Relaxed structures from a DFT study of the coincidence interface of C54 TiSi2(001) with Ta-terminated WC-type TaN(0001)

They can include metastable forms and reference structures, such as a clean host or a free molecule. Learned potentials proposed many of the starting structures, and made any amorphous part.

A periodic cell (N57Si84Ta76Ti42), relaxed in r2SCAN with the first 59 atoms held:
259
Lattice="11.873 4.1324 0 2.3153 12.3972 0 0.4343 0.3208 24.1686" pbc="T T T"
Si 4.59 10.618 1.035
Si 9.254 13.651 1.04
Si 4.654 2.365 1.096
Si 4.646 5.151 1.114
Si 9.677 5.184 1.083
Si 6.914 6.719 1.096
Si 11.966 6.687 1.093
Si 1.862 6.778 1.059
Si 11.534 9.243 1.084
Si 6.886 9.517 1.071
Ti 4.449 7.797 1.25
Si 2.211 9.549 1.233
Si 11.642 14.684 1.217
Ti 2.358 3.856 1.315
Ti 7.105 4.066 1.255
Ti 9.185 8.05 1.292
Ti 11.47 12.011 1.302
Ti 6.93 12.13 1.291
Ti 2.332 12.211 1.291
Si 2.337 1.17 1.516
Si 9.191 10.695 1.513
N 8.96 4.377 21.542
N 6.085 4.59 21.537
N 7.686 6.989 21.526
N 4.837 7.207 21.521
N 12.201 9.172 21.54
N 6.466 9.595 21.51
N 3.54 9.807 21.516
N 9.671 14.342 21.518
N 14.159 16.542 21.55
N 4.454 2.196 21.58
N 1.575 2.393 21.587
N 3.201 4.788 21.559
N 10.556 6.762 21.55
N 1.982 7.398 21.551
N 9.325 9.377 21.582
N 10.945 11.767 21.592
N 8.063 11.978 21.566
N 5.159 12.203 21.566
N 12.563 14.166 21.568
Ta 7.452 3.585 22.924
Ta 4.952 8.907 22.905
Ta 1.677 4.059 23.015
Ta 11.893 5.793 23.025
Ta 8.993 6.063 23.009
Ta 6.201 6.26 23.032
Ta 3.402 6.442 23.015
Ta 10.73 8.451 23.009
Ta 7.803 8.623 23.025
Ta 12.369 10.837 23.02
Ta 6.556 11.261 22.983
Ta 3.634 11.432 23.013
Ta 11.091 13.462 23.023
Ta 8.157 13.649 22.987
Ta 2.965 1.464 23.144
Ta 4.6 3.892 23.052
Ta 2.095 9.028 23.052
Ta 9.436 11.041 23.135
Ta 12.641 15.888 23.057
Ti 8.181 5.931 3.25
Si 8.249 3.189 3.346
Si 5.745 4.525 3.33
Si 0.97 4.556 3.334
Ti 3.358 5.926 3.258
Si 5.795 7.331 3.328
Si 10.565 7.309 3.307
Si 3.29 8.664 3.338
Ti 5.721 10.056 3.325
Ti 1.024 1.828 3.437
Si 3.485 3.16 3.427
Si 10.537 4.512 3.35
Si 8.051 8.705 3.399
Ti 10.511 10.036 3.433
Si 3.422 11.458 3.42
Si 12.858 11.48 3.364
Si 10.43 12.803 3.445
Ti 8.129 14.204 3.353
Ti 12.864 14.196 3.411
Si 8.098 11.479 3.463
Si 5.76 12.794 3.468
Si 1.005 0.404 5.523
Si 1.068 3.224 5.545
Si 5.833 3.212 5.519
Si 3.351 4.555 5.5
Si 8.113 4.554 5.475
Ti 5.765 5.924 5.487
Ti 10.535 5.93 5.478
Si 3.42 7.298 5.471
Si 8.187 7.301 5.462
Si 5.694 8.649 5.468
Si 10.469 8.635 5.527
Ti 3.359 10.038 5.503
Ti 8.11 10.054 5.535
Ti 12.877 10.058 5.507
Si 5.762 11.419 5.52
Si 10.511 11.45 5.536
Si 8.072 12.835 5.549
Si 12.832 12.805 5.521
Ti 10.479 14.227 5.527
Si 12.883 15.59 5.521
Ti 3.413 1.808 5.567
Ti 9.346 3.868 7.649
Si 11.756 5.29 7.624
Si 4.514 6.579 7.636
Si 9.282 6.568 7.607
Ti 2.186 7.964 7.626
Ti 6.936 7.983 7.585
Si 4.589 9.349 7.606
Si 9.345 9.384 7.631
Si 2.152 10.736 7.618
Si 11.655 10.732 7.636
Si 6.902 10.765 7.631
Ti 4.556 12.135 7.618
Si 11.705 13.516 7.629
Si 2.162 2.494 7.691
Si 6.927 2.493 7.684
Ti 4.579 3.862 7.666
Si 2.234 5.237 7.676
Si 6.996 5.241 7.652
Ti 11.688 7.997 7.672
Ti 9.305 12.153 7.651
Si 6.97 13.539 7.683
Si 6.867 6.635 9.725
Ti 9.33 7.961 9.718
Si 2.234 9.385 9.714
Si 6.913 9.394 9.685
Si 4.576 10.708 9.689
Si 9.242 10.729 9.727
Ti 11.681 12.13 9.742
Ti 14.031 16.283 9.718
Si 2.301 1.088 9.754
Si 4.57 2.465 9.836
Si 9.386 5.234 9.83
Si 4.619 5.27 9.81
Si 2.107 6.602 9.804
Si 11.664 6.614 9.835
Ti 4.536 7.983 9.807
Si 11.676 9.418 9.802
Ti 6.945 12.13 9.821
Si 9.38 13.523 9.818
Si 11.67 14.848 9.789
Ti 2.177 3.865 9.904
Ti 6.999 3.871 9.893
Si 8.011 8.623 11.636
Si 3.472 11.496 11.639
Ti 7.999 5.981 11.845
Ti 1.175 1.787 11.854
Ti 3.27 5.728 11.894
Ti 10.288 9.942 11.862
Ti 5.751 10.058 11.862
Si 12.899 11.613 11.922
Si 10.456 12.618 11.936
Ti 13.022 14.275 11.851
Ti 8.243 14.396 11.906
Si 3.463 3.081 12.044
Si 8.497 3.119 12.063
Si 5.73 4.648 12.052
Si 10.786 4.618 12.061
Si 10.349 7.176 12.069
Si 5.697 7.443 12.07
Si 3.408 8.549 12.106
Si 12.553 8.84 12.1
Si 8.071 11.585 12.124
Si 5.779 12.689 12.069
Ta 7.822 8.652 14.183
Ta 3.667 11.471 14.178
Ta 2.984 1.502 14.28
Ta 7.378 3.668 14.307
Ta 4.585 3.867 14.291
Ta 1.784 4.047 14.315
Ta 11.935 5.799 14.315
Ta 9.115 6.058 14.305
Ta 6.188 6.231 14.287
Ta 10.753 8.444 14.305
Ta 4.941 8.869 14.33
Ta 2.021 9.038 14.301
Ta 12.353 10.764 14.272
Ta 9.475 11.071 14.305
Ta 6.54 11.258 14.34
Ta 11.027 13.494 14.263
Ta 12.595 15.796 14.293
Ta 3.335 6.511 14.411
Ta 8.151 13.589 14.402
N 7.71 6.985 15.732
N 9.331 9.376 15.732
N 3.545 9.814 15.749
N 5.155 12.204 15.749
N 14.149 16.531 15.737
N 4.467 2.196 15.791
N 1.585 2.396 15.774
N 8.942 4.369 15.765
N 6.068 4.595 15.789
N 3.219 4.811 15.803
N 10.585 6.78 15.784
N 4.849 7.202 15.802
N 1.924 7.412 15.802
N 12.24 9.136 15.777
N 6.448 9.588 15.752
N 10.949 11.772 15.756
N 8.057 11.95 15.809
N 12.546 14.149 15.767
N 9.66 14.379 15.777
Ta 2.966 1.463 17.215
Ta 7.466 3.644 17.207
Ta 4.583 3.858 17.224
Ta 1.71 4.07 17.221
Ta 11.96 5.815 17.208
Ta 9.083 6.04 17.2
Ta 6.21 6.261 17.207
Ta 3.326 6.472 17.23
Ta 10.705 8.429 17.208
Ta 7.829 8.648 17.181
Ta 4.942 8.869 17.202
Ta 2.055 9.084 17.208
Ta 12.317 10.821 17.212
Ta 9.44 11.033 17.213
Ta 6.553 11.253 17.211
Ta 3.665 11.474 17.183
Ta 11.049 13.427 17.206
Ta 8.166 13.643 17.229
Ta 12.657 15.823 17.2
N 6.445 9.591 18.647
N 3.553 9.813 18.647
N 4.463 2.189 18.676
N 1.587 2.404 18.673
N 8.967 4.369 18.652
N 6.085 4.586 18.659
N 3.205 4.799 18.673
N 10.582 6.762 18.659
N 7.706 6.985 18.65
N 4.827 7.199 18.657
N 1.942 7.415 18.667
N 12.202 9.153 18.666
N 9.322 9.374 18.658
N 10.937 11.761 18.665
N 8.057 11.975 18.668
N 5.164 12.201 18.659
N 12.549 14.156 18.659
N 9.669 14.368 18.662
N 14.159 16.546 18.653
Ta 2.964 1.466 20.138
Ta 7.467 3.64 20.097
Ta 4.583 3.855 20.123
Ta 1.703 4.074 20.124
Ta 11.955 5.818 20.118
Ta 9.082 6.038 20.105
Ta 6.202 6.254 20.1
Ta 3.327 6.465 20.115
Ta 10.699 8.432 20.115
Ta 7.826 8.654 20.099
Ta 4.942 8.869 20.086
Ta 2.059 9.083 20.112
Ta 12.321 10.82 20.119
Ta 9.443 11.038 20.136
Ta 6.555 11.26 20.107
Ta 3.668 11.477 20.103
Ta 11.054 13.424 20.115
Ta 8.168 13.642 20.116
Ta 12.662 15.821 20.112

A slab (N57Si84Ta76Ti42), relaxed in r2SCAN with the first 59 atoms held:
259
Lattice="11.873 4.1324 0 2.3153 12.3972 0 0 0 35.1155" pbc="T T F"
N 7.686 6.989 13.848
N 4.837 7.207 13.844
N 6.466 9.595 13.832
N 3.54 9.807 13.838
N 9.671 14.342 13.84
N 4.454 2.196 13.902
N 1.575 2.393 13.91
N 11.844 4.145 13.872
N 8.96 4.377 13.865
N 6.085 4.59 13.86
N 3.201 4.788 13.881
N 10.556 6.762 13.873
N 1.982 7.398 13.874
N 12.201 9.172 13.862
N 9.325 9.377 13.904
N 10.945 11.767 13.915
N 8.063 11.978 13.889
N 5.159 12.203 13.888
N 12.563 14.166 13.89
Ta 7.452 3.585 15.247
Ta 4.952 8.907 15.228
Ta 1.677 4.059 15.337
Ta 11.893 5.793 15.348
Ta 8.993 6.063 15.332
Ta 3.402 6.442 15.337
Ta 10.73 8.451 15.332
Ta 7.803 8.623 15.347
Ta 12.369 10.837 15.343
Ta 6.556 11.261 15.306
Ta 3.634 11.432 15.336
Ta 11.091 13.462 15.345
Ta 8.157 13.649 15.31
Ta 4.6 3.892 15.374
Ta 6.201 6.26 15.355
Ta 2.095 9.028 15.375
Ta 12.641 15.888 15.379
Ta 2.965 1.464 15.467
Ta 9.436 11.041 15.458
Si 5.025 10.939 17.526
Si 9.688 13.972 17.532
Si 5.088 2.686 17.587
Si 5.08 5.472 17.606
Si 10.111 5.504 17.575
Si 7.348 7.04 17.587
Si 12.4 7.008 17.585
Si 2.297 7.098 17.55
Si 11.968 9.564 17.576
Si 7.32 9.838 17.562
Ti 7.539 4.386 17.746
Ti 4.884 8.118 17.741
Si 2.646 9.87 17.724
Si 12.076 15.005 17.708
Ti 2.792 4.176 17.806
Ti 9.619 8.371 17.783
Ti 11.904 12.332 17.793
Ti 2.766 12.532 17.782
Ti 7.364 12.45 17.782
Si 2.771 1.491 18.007
Si 9.625 11.016 18.004
Ta 2.973 1.469 6.637
Ta 7.469 3.642 6.63
Ta 4.588 3.86 6.634
Ta 1.707 4.078 6.637
Ta 11.966 5.819 6.636
Ta 9.086 6.036 6.631
Ta 6.204 6.253 6.628
Ta 3.323 6.47 6.631
Ta 10.701 8.429 6.635
Ta 7.821 8.647 6.63
Ta 4.939 8.864 6.627
Ta 2.058 9.081 6.631
Ta 12.316 10.82 6.635
Ta 9.436 11.039 6.636
Ta 6.555 11.258 6.633
Ta 3.673 11.475 6.632
Ta 11.05 13.43 6.634
Ta 8.169 13.648 6.635
Ta 12.666 15.823 6.633
N 4.471 2.192 8.11
N 1.591 2.411 8.112
N 11.849 4.152 8.108
N 8.969 4.368 8.104
N 6.086 4.585 8.104
N 3.206 4.802 8.108
N 10.585 6.762 8.108
N 7.704 6.979 8.102
N 4.822 7.195 8.101
N 1.941 7.413 8.106
N 12.2 9.153 8.11
N 9.32 9.373 8.108
N 6.439 9.59 8.102
N 3.556 9.807 8.103
N 10.934 11.763 8.11
N 8.055 11.981 8.109
N 5.172 12.2 8.109
N 12.549 14.156 8.107
N 9.668 14.372 8.107
Ta 2.971 1.469 9.538
Ta 7.468 3.642 9.524
Ta 4.586 3.859 9.531
Ta 1.706 4.077 9.535
Ta 11.964 5.819 9.534
Ta 9.084 6.036 9.526
Ta 6.203 6.253 9.522
Ta 3.322 6.469 9.526
Ta 10.7 8.429 9.532
Ta 7.821 8.647 9.525
Ta 4.938 8.864 9.519
Ta 2.057 9.08 9.527
Ta 12.316 10.82 9.533
Ta 9.436 11.039 9.536
Ta 6.554 11.258 9.528
Ta 3.672 11.475 9.528
Ta 11.05 13.429 9.531
Ta 8.168 13.647 9.531
Ta 12.664 15.823 9.53
N 4.466 2.191 10.995
N 1.59 2.409 10.997
N 11.846 4.152 10.988
N 8.968 4.368 10.98
N 6.084 4.584 10.98
N 3.205 4.799 10.987
N 10.582 6.762 10.987
N 7.703 6.98 10.979
N 4.823 7.195 10.973
N 1.944 7.413 10.986
N 12.2 9.154 10.99
N 9.322 9.376 10.989
N 6.442 9.592 10.975
N 3.555 9.808 10.977
N 10.935 11.762 10.992
N 8.057 11.98 10.989
N 5.171 12.204 10.991
N 12.551 14.155 10.987
N 9.668 14.368 10.982
Ta 7.467 3.639 12.418
Ta 4.583 3.855 12.441
Ta 1.704 4.075 12.444
Ta 11.957 5.819 12.443
Ta 9.081 6.037 12.43
Ta 6.2 6.252 12.421
Ta 3.327 6.464 12.431
Ta 10.699 8.433 12.44
Ta 7.825 8.654 12.427
Ta 4.942 8.866 12.408
Ta 2.059 9.081 12.435
Ta 12.321 10.821 12.441
Ta 6.557 11.261 12.43
Ta 3.67 11.477 12.432
Ta 11.054 13.425 12.439
Ta 8.168 13.643 12.435
Ta 12.662 15.821 12.439
Ta 2.965 1.468 12.462
Ta 9.442 11.039 12.459
Ti 3.791 6.25 19.744
Ti 8.614 6.256 19.744
Si 8.687 3.513 19.831
Si 6.18 4.847 19.813
Si 10.969 4.842 19.848
Si 1.4 4.875 19.82
Si 11.003 7.626 19.806
Si 6.23 7.655 19.817
Si 3.725 8.991 19.828
Ti 6.154 10.379 19.822
Ti 8.566 14.523 19.839
Ti 1.46 2.147 19.93
Si 3.92 3.478 19.906
Si 8.487 9.028 19.895
Ti 10.943 10.356 19.926
Si 3.857 11.782 19.916
Si 13.295 11.802 19.85
Si 10.862 13.125 19.93
Ti 13.301 14.52 19.903
Si 8.532 11.794 19.955
Si 6.195 13.111 19.957
Si 3.847 7.625 21.95
Si 1.449 0.725 22.025
Ti 3.849 2.131 22.044
Si 1.507 3.545 22.031
Si 6.275 3.532 21.989
Si 3.783 4.879 21.969
Si 8.546 4.878 21.959
Ti 1.434 6.249 21.991
Ti 6.202 6.246 21.964
Ti 10.97 6.252 21.994
Si 8.613 7.628 21.964
Si 6.13 8.969 21.967
Si 10.895 8.956 22.023
Ti 3.788 10.365 22.002
Ti 8.551 10.372 22.037
Si 6.195 11.746 22.02
Si 10.947 11.779 22.02
Si 13.267 13.122 22.004
Si 8.516 13.153 22.03
Ti 10.917 14.547 22.011
Si 13.324 15.914 22.014
Si 0.318 1.439 24.136
Ti 5.016 4.189 24.112
Ti 9.774 4.198 24.118
Si 2.663 5.561 24.143
Si 7.43 5.574 24.124
Si 4.962 6.915 24.074
Si 9.716 6.934 24.118
Ti 2.628 8.309 24.114
Ti 7.371 8.309 24.105
Ti 12.13 8.312 24.147
Si 5.03 9.702 24.092
Si 2.577 11.072 24.14
Si 7.333 11.067 24.124
Si 12.088 11.055 24.109
Ti 4.99 12.458 24.137
Ti 9.736 12.454 24.143
Si 12.145 13.841 24.103
Si 7.393 13.851 24.128
Si 2.6 2.802 24.165
Si 7.37 2.814 24.151
Si 9.791 9.697 24.155
Si 5.05 2.792 26.247
Si 4.992 5.593 26.227
Si 9.793 5.58 26.248
Ti 4.975 8.303 26.213
Si 7.38 9.728 26.239
Si 4.978 11.027 26.242
Ti 7.38 12.462 26.246
Ti 12.113 12.453 26.227
Si 12.131 15.175 26.233
Si 2.738 1.423 26.29
Ti 7.41 4.2 26.343
Si 2.547 6.943 26.263
Si 7.301 6.949 26.257
Si 12.125 6.919 26.269
Ti 9.737 8.302 26.322
Si 2.677 9.699 26.263
Si 12.092 9.734 26.251
Si 9.672 11.064 26.289
Ti 2.619 12.459 26.322
Si 9.807 13.833 26.283
Ti 2.629 4.182 26.355
Ti 8.508 6.242 28.34
Ti 1.522 2.123 28.366
Si 4.038 3.379 28.391
Si 8.801 3.362 28.379
Si 10.786 4.946 28.406
Si 1.234 5.006 28.388
Si 5.996 5.007 28.376
Ti 3.719 6.225 28.368
Si 11.113 7.55 28.416
Si 6.112 7.667 28.427
Si 3.838 8.923 28.404
Si 8.37 8.999 28.357
Ti 6.179 10.379 28.421
Ti 10.847 10.375 28.408
Si 3.989 11.758 28.359
Si 8.519 11.846 28.432
Si 13.242 11.836 28.432
Si 11.004 13.075 28.442
Ti 13.388 14.536 28.385
Ti 8.634 14.552 28.382
Si 6.236 13.098 28.453

A slab (N57Si84Ta76Ti42), relaxed in r2SCAN with the first 59 atoms held:
259
Lattice="11.873 4.1324 0 2.3153 12.3972 0 0 0 35.4356" pbc="T T F"
N 4.454 2.196 16.443
N 11.844 4.145 16.413
N 8.96 4.377 16.406
N 6.085 4.59 16.401
N 3.201 4.788 16.422
N 10.556 6.762 16.414
N 7.686 6.989 16.389
N 4.837 7.207 16.385
N 1.982 7.398 16.414
N 12.201 9.172 16.403
N 9.325 9.377 16.445
N 6.466 9.595 16.373
N 3.54 9.807 16.379
N 8.063 11.978 16.429
N 5.159 12.203 16.429
N 12.563 14.166 16.431
N 9.671 14.342 16.381
N 1.575 2.393 16.451
N 10.945 11.767 16.456
Ta 7.452 3.585 17.787
Ta 4.952 8.907 17.768
Ta 6.556 11.261 17.847
Ta 4.6 3.892 17.915
Ta 1.677 4.059 17.878
Ta 11.893 5.793 17.889
Ta 8.993 6.063 17.873
Ta 6.201 6.26 17.896
Ta 3.402 6.442 17.878
Ta 10.73 8.451 17.872
Ta 7.803 8.623 17.888
Ta 2.095 9.028 17.915
Ta 12.369 10.837 17.884
Ta 3.634 11.432 17.876
Ta 11.091 13.462 17.886
Ta 8.157 13.649 17.851
Ta 12.641 15.888 17.92
Ta 2.965 1.464 18.008
Ta 9.436 11.041 17.999
Si 5.088 2.686 20.128
Si 5.08 5.472 20.146
Si 10.111 5.504 20.115
Si 7.348 7.04 20.128
Si 12.4 7.008 20.125
Si 2.297 7.098 20.091
Si 11.968 9.564 20.116
Si 7.32 9.838 20.103
Si 5.025 10.939 20.067
Si 9.688 13.972 20.072
Si 12.076 15.005 20.249
Ti 2.792 4.176 20.347
Ti 7.539 4.386 20.287
Ti 4.884 8.118 20.282
Ti 9.619 8.371 20.324
Si 2.646 9.87 20.265
Ti 11.904 12.332 20.334
Ti 2.766 12.532 20.323
Ti 7.364 12.45 20.323
Si 2.771 1.491 20.548
Si 9.625 11.016 20.545
Si 7.809 8.38 5.938
Si 3.692 11.437 5.964
Ti 7.6 5.889 6.596
Ti 6.076 10.15 6.635
Ti 9.805 9.935 6.688
Ti 1.637 1.97 6.766
Ti 9.702 14.209 6.818
Ti 13.102 14.268 6.762
Ti 3.061 4.925 6.884
Si 1.955 7.364 6.926
Si 11.398 12.084 6.916
Si 4.143 2.471 7.02
Si 9.075 3.838 6.964
Si 12.287 8.815 6.956
Si 5.86 4.163 7.059
Si 11.504 4.43 7.054
Si 9.584 7.412 7.101
Si 5.82 7.64 7.072
Si 3.604 9.302 7.069
Si 8.13 11.936 7.051
Si 5.582 12.504 7.094
Ta 7.823 8.595 9.002
Ta 3.701 11.471 8.997
Ta 7.471 3.635 9.148
Ta 9.104 5.959 9.136
Ta 6.159 6.185 9.137
Ta 12.306 10.805 9.119
Ta 8.142 13.697 9.139
Ta 2.95 1.525 9.239
Ta 1.693 4.079 9.185
Ta 11.972 5.842 9.184
Ta 3.299 6.481 9.179
Ta 10.687 8.431 9.167
Ta 4.988 8.856 9.212
Ta 2.054 9.061 9.196
Ta 9.429 11.08 9.171
Ta 6.58 11.255 9.192
Ta 11.062 13.459 9.191
Ta 12.68 15.781 9.23
Ta 4.536 3.871 9.266
N 11.87 4.15 10.608
N 10.567 6.765 10.635
N 7.707 6.965 10.553
N 4.834 7.189 10.641
N 12.193 9.153 10.635
N 9.303 9.372 10.581
N 6.469 9.584 10.604
N 3.564 9.826 10.598
N 10.949 11.768 10.632
N 8.062 12.011 10.638
N 5.159 12.196 10.614
N 9.658 14.372 10.627
N 4.467 2.203 10.695
N 1.578 2.412 10.67
N 8.966 4.354 10.654
N 6.082 4.573 10.661
N 3.186 4.823 10.666
N 1.933 7.399 10.651
N 12.564 14.15 10.665
Ta 7.824 8.644 12.031
Ta 3.676 11.474 12.043
Ta 2.968 1.465 12.101
Ta 7.467 3.637 12.073
Ta 4.581 3.863 12.108
Ta 1.697 4.08 12.094
Ta 11.958 5.817 12.078
Ta 9.081 6.033 12.057
Ta 6.209 6.253 12.057
Ta 3.322 6.475 12.082
Ta 10.691 8.429 12.066
Ta 4.946 8.865 12.059
Ta 2.064 9.078 12.078
Ta 12.312 10.822 12.07
Ta 9.435 11.039 12.067
Ta 6.558 11.259 12.065
Ta 11.052 13.427 12.081
Ta 8.166 13.649 12.081
Ta 12.67 15.821 12.085
N 4.465 2.189 13.547
N 1.584 2.408 13.543
N 11.852 4.15 13.524
N 8.968 4.368 13.519
N 6.088 4.587 13.526
N 3.199 4.804 13.539
N 10.577 6.762 13.52
N 7.704 6.982 13.505
N 4.828 7.197 13.511
N 1.941 7.413 13.527
N 12.193 9.156 13.529
N 9.317 9.374 13.514
N 6.448 9.59 13.502
N 3.559 9.812 13.51
N 10.934 11.759 13.53
N 8.057 11.978 13.524
N 5.169 12.198 13.527
N 12.553 14.153 13.532
N 9.668 14.367 13.525
Ta 4.944 8.867 14.947
Ta 2.964 1.466 15.008
Ta 7.467 3.639 14.962
Ta 4.582 3.857 14.99
Ta 1.7 4.076 14.99
Ta 11.955 5.818 14.984
Ta 9.08 6.038 14.967
Ta 6.202 6.254 14.961
Ta 3.327 6.466 14.976
Ta 10.696 8.433 14.977
Ta 7.825 8.653 14.958
Ta 2.061 9.081 14.977
Ta 12.319 10.821 14.982
Ta 9.441 11.037 14.996
Ta 6.557 11.259 14.968
Ta 3.671 11.476 14.968
Ta 11.054 13.423 14.981
Ta 8.168 13.642 14.979
Ta 12.663 15.821 14.981
Ti 3.789 6.249 22.28
Ti 8.618 6.256 22.269
Si 11.009 7.627 22.345
Si 6.235 7.656 22.349
Si 8.684 3.512 22.368
Si 6.18 4.847 22.351
Si 10.971 4.837 22.382
Si 1.399 4.873 22.367
Si 3.724 8.993 22.365
Si 8.49 9.027 22.437
Ti 6.158 10.382 22.364
Si 13.292 11.806 22.39
Ti 8.56 14.522 22.39
Ti 13.297 14.518 22.433
Ti 1.461 2.144 22.481
Si 3.912 3.48 22.455
Ti 10.944 10.357 22.48
Si 3.856 11.779 22.461
Si 8.531 11.796 22.504
Si 6.191 13.102 22.506
Si 10.86 13.122 22.477
Si 6.251 3.549 24.527
Si 3.781 4.874 24.515
Si 8.539 4.879 24.465
Ti 10.979 6.238 24.521
Ti 1.427 6.266 24.529
Ti 6.201 6.258 24.493
Si 3.837 7.632 24.466
Si 8.639 7.625 24.48
Si 6.137 8.967 24.487
Ti 3.79 10.35 24.54
Si 13.236 13.12 24.532
Ti 10.917 14.558 24.546
Si 13.339 15.917 24.525
Si 1.476 0.701 24.574
Ti 3.857 2.126 24.587
Si 1.493 3.567 24.578
Si 10.925 8.937 24.576
Ti 8.546 10.363 24.582
Si 6.212 11.753 24.592
Si 10.926 11.797 24.585
Si 8.518 13.133 24.598
Ti 9.77 4.192 26.617
Si 7.431 5.607 26.642
Si 4.962 6.944 26.62
Ti 2.615 8.317 26.633
Ti 7.397 8.307 26.614
Si 5.043 9.674 26.638
Si 0.315 1.413 26.672
Si 2.614 2.807 26.687
Si 7.36 2.834 26.662
Ti 5.004 4.192 26.711
Si 2.662 5.626 26.672
Si 9.731 6.88 26.662
Si 9.801 9.674 26.687
Si 2.572 11.036 26.666
Si 7.342 11 26.723
Si 12.086 11.087 26.678
Si 7.376 13.841 26.709
Si 12.132 13.883 26.677
Ti 12.146 8.317 26.786
Ti 4.997 12.445 26.762
Ti 9.723 12.45 26.789
Si 5.035 5.716 28.745
Si 2.665 1.634 28.842
Si 5.027 2.654 28.844
Ti 2.631 4.245 28.784
Ti 7.364 4.266 28.804
Si 9.818 5.45 28.832
Si 12.097 6.706 28.828
Si 2.6 6.983 28.826
Si 7.356 7.003 28.792
Ti 9.808 8.231 28.806
Ti 4.993 8.301 28.819
Si 2.643 9.662 28.796
Si 12.165 9.932 28.83
Si 9.679 10.832 28.844
Si 4.979 10.871 28.772
Ti 2.647 12.381 28.809
Ti 7.372 12.402 28.803
Ti 12.065 12.53 28.801
Si 9.779 14.073 28.821
Si 12.061 15.31 28.832
Si 7.397 9.59 28.856
